Relaxed structures from a DFT study of the etch step *Al + *OH + HF(g) → *Al-F + H2O(g) (HF turning OH into H2O) on AlN(0001), with OH on three in four of the top Al atoms and H2O on the rest

They can include metastable forms and reference structures, such as a clean host or a free molecule. Learned potentials proposed many of the starting structures, and made any amorphous part.

A slab (Al48FH23N48O11), relaxed in r2SCAN+rVV10 with the first 57 atoms held:
131
Lattice="10.7517 0 0 -5.3759 9.3113 0 0 0 25" pbc="T T F"
H 1.787 0.009 6.001
H -0.886 1.552 6
H 1.787 3.095 6.001
H 7.163 3.113 6
H 4.49 4.656 6.001
H 1.787 6.216 6.001
H 7.163 6.198 6.001
H -0.886 7.76 6.001
H 1.787 9.302 6.001
N 7.169 0.002 7.023
N 4.48 1.552 7.023
N 9.854 1.552 7.022
N 1.793 3.105 7.023
N 7.169 3.102 7.023
N -0.896 4.656 7.023
N 4.478 4.656 7.023
N -3.583 6.209 7.023
N 1.793 6.206 7.023
N -0.898 7.76 7.023
N 4.48 7.759 7.023
N -3.583 9.31 7.023
Al 3.62 0.064 7.588
Al 0.896 1.552 7.617
Al 6.199 1.552 7.587
Al 3.621 3.04 7.587
Al -1.755 3.167 7.588
Al 0.823 4.656 7.587
Al 6.272 4.655 7.617
Al -1.755 6.144 7.587
Al 3.62 6.271 7.587
Al 0.896 7.76 7.617
Al 6.199 7.759 7.588
Al 3.621 9.248 7.588
N 3.584 0 9.482
N 8.96 0 9.482
N 0.896 1.552 9.482
N 6.272 1.552 9.482
N -1.792 3.104 9.482
N 3.584 3.104 9.482
N 0.896 4.656 9.482
N 6.272 4.656 9.482
N -1.792 6.207 9.482
N 3.584 6.207 9.482
N -4.48 7.759 9.482
N 0.896 7.759 9.482
Al 1.792 0 10.071
Al 7.168 0 10.071
Al -0.896 1.552 10.071
Al 4.48 1.552 10.071
Al 1.792 3.104 10.071
Al 7.168 3.104 10.071
Al -0.896 4.656 10.071
Al 4.48 4.656 10.071
Al -3.584 6.207 10.071
Al 1.792 6.207 10.071
Al -0.896 7.759 10.071
Al 4.48 7.759 10.071
N 1.781 0.01 11.945
N -0.897 1.555 11.949
N 7.163 3.106 11.949
N -3.578 6.198 11.941
N 4.484 7.755 11.95
N 4.481 1.556 11.959
N 1.799 3.104 11.964
N -0.886 4.648 11.95
N 4.48 4.652 11.954
N 1.784 6.214 11.955
N -0.897 7.763 11.952
N 1.79 9.307 11.958
Al 8.968 0.001 12.55
Al -4.466 7.753 12.545
Al 3.57 0.01 12.555
Al 0.888 1.561 12.58
Al 6.272 1.557 12.571
Al 3.59 3.104 12.599
Al 8.954 3.106 12.573
Al 0.899 4.654 12.585
Al 6.272 4.656 12.574
Al -1.785 6.194 12.554
Al 3.58 6.202 12.555
Al 0.888 7.76 12.572
N 3.546 0.004 14.427
N 8.941 3.106 14.446
N 6.273 4.664 14.443
N -1.768 6.189 14.423
N 3.576 6.215 14.431
N -4.46 7.741 14.415
N 3.594 9.293 14.434
N 6.283 1.542 14.457
N 0.87 1.57 14.457
N 3.605 3.103 14.506
N 0.915 4.664 14.474
N 0.869 7.772 14.472
Al 1.752 0.005 15.05
Al 4.505 7.745 14.965
Al -0.938 7.76 14.984
Al 1.8 9.309 15
Al 4.483 1.517 15.084
Al 9.826 1.558 15.072
Al 1.793 3.1 15.086
Al 7.155 3.117 15.083
Al -0.889 4.633 15.084
Al 4.493 4.684 15.077
Al -3.559 6.198 15.053
Al 1.794 6.221 15.068
O 4.495 1.114 16.792
O 9.487 1.412 16.798
F 1.757 3.021 16.769
O 6.891 3.22 16.815
O -0.953 4.477 16.819
O 4.527 5.036 16.81
O -3.356 6.34 16.806
O 1.852 6.496 16.813
O 4.715 7.654 16.804
O -1.204 7.803 16.807
O 2.009 9.095 16.83
O -3.9 9.179 16.78
H 4.79 6.673 17.038
H -2.084 7.321 17.014
H 5.562 8.16 17.039
H 8.214 0.26 17.117
H 2.027 8.101 17.052
H -1.215 8.763 17.092
H -3.04 5.514 17.197
H 1.506 0.688 17.285
H -1 2.191 17.305
H 5.192 4.518 17.285
H -0.239 4.866 17.332
H 2.457 5.927 17.305
H 5.107 1.602 17.352
H 7.59 2.896 17.388
